Relaxed structures: R32 Ni3S2(10-11) on Fm-3m TaN(100)

5 cells of Ni3S2(10-11) on 8 of TaN(100), with [11-2-3] along [001]; the film is strained by −1.9% and −2.9% in the plane and +2.6% along its normal. The learned potential PET-MAD placed the film on the substrate, for up to three pairs of terminations. DFT then relaxed up to 6 Å on each side of the interface, with the rest of the substrate held and the rest of the film rigid, and the same atoms of each slab alone.

The strained slab of R32 Ni3S2(10-11) alone (45 Ni and 30 S atoms), relaxed in r2SCAN+rVV10:
75
Lattice="6.2063 6.2063 0 -6.2063 6.2063 0 0 0 24" pbc="T T F"
S 0.68 3.782 6.795
S -3.043 5.024 6.795
S 5.645 6.265 6.795
S 1.921 7.506 6.795
S -1.802 8.747 6.795
Ni -0.747 2.196 6.948
Ni 4.218 4.679 6.948
Ni 0.494 5.92 6.948
Ni -3.229 7.161 6.948
Ni 1.736 9.644 6.948
Ni 2.546 3.218 7.855
Ni -1.178 4.459 7.855
Ni -4.902 5.7 7.855
Ni 3.787 6.941 7.855
Ni 0.063 8.183 7.855
S -1.78 2.574 8.92
S 3.185 5.057 8.92
S -0.539 6.298 8.92
S -4.262 7.539 8.92
S 0.703 10.022 8.92
Ni 0.415 2.913 8.968
Ni -3.308 4.154 8.968
Ni 5.38 5.395 8.968
Ni 1.657 6.637 8.968
Ni -2.067 7.878 8.968
Ni -0.882 2.257 10.947
Ni 4.083 4.74 10.947
Ni 0.359 5.981 10.947
Ni -3.365 7.222 10.947
Ni 1.6 9.705 10.947
S 0.673 3.81 10.98
S -3.05 5.051 10.98
S 5.638 6.292 10.98
S 1.914 7.534 10.98
S -1.809 8.775 10.98
Ni 2.509 3.211 12.002
Ni -1.215 4.452 12.002
Ni -4.939 5.694 12.002
Ni 3.75 6.935 12.002
Ni 0.026 8.176 12.002
S -1.839 2.555 13.027
S 3.126 5.037 13.027
S -0.597 6.278 13.027
S -4.321 7.52 13.027
S 0.644 10.002 13.027
Ni 0.342 2.871 13.052
Ni -3.381 4.112 13.052
Ni 5.307 5.353 13.052
Ni 1.584 6.595 13.052
Ni -2.14 7.836 13.052
Ni -0.982 2.224 15.034
Ni 3.983 4.706 15.034
Ni 0.259 5.947 15.034
Ni -3.465 7.189 15.034
Ni 1.5 9.671 15.034
S 0.613 3.77 15.077
S -3.111 5.011 15.077
S 5.578 6.252 15.077
S 1.854 7.494 15.077
S -1.869 8.735 15.077
Ni 2.477 3.178 16.142
Ni -1.246 4.419 16.142
Ni -4.97 5.66 16.142
Ni 3.719 6.902 16.142
Ni -0.005 8.143 16.142
Ni 0.308 2.722 17.046
Ni -3.415 3.963 17.046
Ni 1.55 6.446 17.046
Ni -2.174 7.687 17.046
Ni -0.933 11.411 17.046
S -1.826 2.528 17.187
S 3.139 5.01 17.187
S -0.584 6.252 17.187
S -4.308 7.493 17.187
S 0.657 9.976 17.187
